Relaxed structures: Fdd2 Y3Ge5(001) on P4mm BaTiO3(100)

1 cell of Y3Ge5(001) on 3 of BaTiO3(100), with [100] along [011]; the film is strained by −0.8% and −2.4% in the plane and +1.0% along its normal. The learned potential PET-MAD placed the film on the substrate, for up to three pairs of terminations. DFT then relaxed up to 6 Å on each side of the interface, with the rest of the substrate held and the rest of the film rigid, and the same atoms of each slab alone.

The interface (15 Ba, 20 Ge, 45 O, 15 Ti and 12 Y atoms), relaxed in r2SCAN+rVV10:
107
Lattice="3.9762 4.0379 0 -7.9523 4.0379 0 0 0 46.08" pbc="T T F"
Ba 0.01 0.02 6.901
O -1.995 1.968 6.855
Ba -3.967 4.058 6.901
Ba 0.01 4.058 6.901
O -5.971 6.006 6.855
O -1.995 6.006 6.855
Ti -1.972 2.074 8.748
Ti 2.004 2.074 8.748
Ti -1.972 6.112 8.748
O -0.008 1.98 8.766
O -5.966 3.969 8.758
O -1.99 3.969 8.758
O 1.986 3.969 8.758
O -3.985 6.018 8.766
O -0.009 6.018 8.766
Ba 0.004 0.014 10.806
O -1.99 1.972 10.796
Ba -3.973 4.052 10.806
Ba 0.004 4.052 10.806
O -5.966 6.01 10.796
O -1.99 6.01 10.796
O 0 1.974 12.766
Ti -1.988 2.087 12.766
Ti 1.988 2.087 12.766
O -5.964 3.953 12.766
O -1.988 3.953 12.766
O 1.988 3.953 12.766
O -3.976 6.012 12.766
O 0 6.012 12.766
Ti -1.988 6.125 12.766
Ba 0 0.013 14.754
O -1.988 1.974 14.754
Ba -3.976 4.051 14.754
Ba 0 4.051 14.754
O -5.964 6.012 14.754
O -1.988 6.012 14.754
O 0 1.974 16.742
Ti -1.988 2.087 16.742
Ti 1.988 2.087 16.742
O -5.964 3.953 16.742
O -1.988 3.953 16.742
O 1.988 3.953 16.742
O -3.976 6.012 16.742
O 0 6.012 16.742
Ti -1.988 6.125 16.742
Ba 0 0.013 18.73
O -1.988 1.974 18.73
Ba -3.976 4.051 18.73
Ba 0 4.051 18.73
O -5.964 6.012 18.73
O -1.988 6.012 18.73
O 0.032 1.968 20.694
Ti -2.03 2.085 20.695
Ti 1.939 2.087 20.697
O -1.973 3.945 20.728
O 2.001 3.948 20.731
O -5.951 3.955 20.729
O -3.954 6.013 20.718
O 0.044 6.002 20.722
Ti -2.038 6.127 20.723
Ba -0.005 0.003 22.722
O -1.923 1.978 22.721
O 1.938 1.989 22.722
Ba -3.981 4.035 22.703
Ba -0.007 4.031 22.717
O -1.98 6.019 22.684
O -3.985 6.006 24.442
O 0.017 6.018 24.444
Ti -1.989 2.067 24.648
O 0.003 1.946 24.686
Ti 1.994 2.066 24.653
Ti -1.983 6.122 24.667
O -1.973 3.927 24.888
O 1.984 3.942 24.909
O -5.964 3.961 24.877
Ge -3.953 5.969 26.483
Ge -0.018 5.963 26.487
Ge 0.007 1.942 26.674
Y -2.03 4.018 27.341
Y -5.915 3.948 27.35
Y 1.991 3.985 27.36
Ge -0.162 5.956 29.024
Ge -3.819 6.085 29.022
Ge 1.753 1.933 29.785
Ge -1.761 2.025 29.79
Ge -1.991 6.02 30.728
Y -3.98 3.997 31.167
Y 0.087 3.975 31.218
Y 3.885 4.025 31.216
Ge -2.03 2.038 32.337
Ge -5.925 5.965 32.332
Ge -5.974 3.511 33.288
Ge -1.985 4.494 33.287
Ge 1.984 4.002 33.803
Y -0.003 1.981 34.624
Y -3.934 1.999 34.714
Y -4.025 6.003 34.712
Ge -2.005 3.915 35.783
Ge -5.956 4.084 35.782
Ge 0.251 4.009 36.861
Ge 3.713 3.99 36.857
Ge -3.981 4 37.374
Y -1.992 6.018 38.048
Y -1.916 1.97 38.275
Y 1.906 1.992 38.272
Ge -0.107 4.105 39.302
Ge -3.878 7.929 39.295

The strained slab of Fdd2 Y3Ge5(001) alone (20 Ge and 12 Y atoms), relaxed in r2SCAN+rVV10:
32
Lattice="3.9762 4.0379 0 -7.9523 4.0379 0 0 0 26.88" pbc="T T F"
Ge 0.088 5.932 6.935
Ge -4.071 6.119 6.933
Y -5.877 3.946 8.127
Y -2.081 4.069 8.128
Y 1.985 4.008 8.223
Ge -0.003 1.988 8.722
Ge -3.925 6.043 9.36
Ge -0.057 6.012 9.361
Ge 1.842 1.946 10.5
Ge -1.848 2.03 10.503
Ge -1.992 6.026 10.903
Y -3.979 4.007 11.711
Y 0.061 3.996 11.762
Y 3.91 4.019 11.762
Ge -5.925 5.972 12.947
Ge -2.03 2.045 12.952
Ge -5.974 3.517 13.903
Ge -1.985 4.5 13.902
Ge 1.984 4.008 14.418
Y -0.003 1.987 15.239
Y -3.934 2.006 15.329
Y -4.025 6.009 15.328
Ge -2.005 3.921 16.398
Ge -5.956 4.09 16.397
Ge 0.251 4.016 17.476
Ge 3.713 3.997 17.472
Ge -3.981 4.007 17.989
Y -1.992 6.025 18.663
Y -1.916 1.976 18.89
Y 1.906 1.999 18.887
Ge -0.107 4.112 19.917
Ge -3.878 7.936 19.91

The interface (15 Ba, 20 Ge, 45 O, 15 Ti and 12 Y atoms), relaxed in r2SCAN+rVV10:
107
Lattice="3.9762 4.0379 0 -7.9523 4.0379 0 0 0 48" pbc="T T F"
O 0.096 1.929 7.284
O -5.917 3.887 7.306
O -1.941 3.887 7.306
O 2.035 3.887 7.306
O -3.88 5.967 7.284
O 0.096 5.967 7.284
Ti -2.064 2.096 7.416
Ti 1.912 2.096 7.416
Ti -2.064 6.134 7.416
Ba -3.995 4.047 9.217
Ba -0.019 4.047 9.217
Ba 3.957 4.047 9.217
O -1.966 1.966 9.297
O -5.942 6.004 9.297
O -1.965 6.004 9.297
O 0.048 1.962 11.284
Ti -2.057 2.101 11.302
Ti 1.919 2.101 11.302
O -5.945 3.935 11.287
O -1.969 3.935 11.287
O 2.007 3.935 11.287
O -3.928 6 11.284
O 0.048 6 11.284
Ti -2.057 6.139 11.302
Ba 0 0.013 13.27
O -1.988 1.974 13.27
Ba -3.976 4.051 13.27
Ba 0 4.051 13.27
O -5.964 6.012 13.27
O -1.988 6.012 13.27
O 0 1.974 15.258
Ti -1.988 2.087 15.258
Ti 1.988 2.087 15.258
O -5.964 3.953 15.258
O -1.988 3.953 15.258
O 1.988 3.953 15.258
O -3.976 6.012 15.258
O 0 6.012 15.258
Ti -1.988 6.125 15.258
Ba 0 0.013 17.246
O -1.988 1.974 17.246
Ba -3.976 4.051 17.246
Ba 0 4.051 17.246
O -5.964 6.012 17.246
O -1.988 6.012 17.246
O 0 1.974 19.234
Ti -1.988 2.087 19.234
Ti 1.988 2.087 19.234
O -5.964 3.953 19.234
O -1.988 3.953 19.234
O 1.988 3.953 19.234
O -3.976 6.012 19.234
O 0 6.012 19.234
Ti -1.988 6.125 19.234
Ba -0.018 0.026 21.207
O -2.006 1.987 21.2
Ba -3.98 4.05 21.213
Ba 0.015 4.031 21.212
O -5.947 5.993 21.181
O -1.981 6.015 21.257
O 0.004 1.983 23.193
O -5.958 3.933 23.248
O 1.995 3.971 23.207
O -3.936 6.007 23.25
Ti -2.001 6.101 23.166
Ti -1.999 2.079 23.258
Ti 1.966 2.083 23.268
O -1.986 3.987 23.263
O -0.015 6.009 23.268
Ba -0.012 0.019 25.148
O -1.962 1.957 25.113
O -5.969 6.008 25.09
Ba -3.994 4.05 25.177
Ba 0.01 4.034 25.186
O -1.992 6.024 25.364
Ge -2.039 6.101 27.324
Ge -1.832 1.843 27.678
Y -3.797 3.864 29.039
Y 0 3.995 29.067
Y -3.865 7.961 29.089
Ge -5.862 5.956 29.502
Ge -1.834 5.975 30.141
Ge -1.944 1.877 30.218
Ge -4.005 5.913 31.345
Ge 0.247 1.946 31.352
Ge 0.077 5.944 31.765
Y -5.936 3.939 32.618
Y -1.909 3.929 32.572
Y 2.141 3.918 32.617
Ge 0.041 1.966 33.817
Ge -3.854 5.893 33.813
Ge -3.903 3.438 34.769
Ge 0.086 4.421 34.768
Ge -3.897 7.967 35.284
Y -5.884 5.946 36.105
Y -1.863 1.926 36.195
Y -1.954 5.93 36.193
Ge 0.066 3.842 37.264
Ge -3.885 4.011 37.263
Ge -6.145 3.917 38.338
Ge 2.322 3.937 38.341
Ge -1.91 3.928 38.854
Y 0.079 5.945 39.529
Y 0.155 1.897 39.755
Y -3.976 5.957 39.753
Ge -5.784 3.819 40.776
Ge 1.964 4.033 40.782
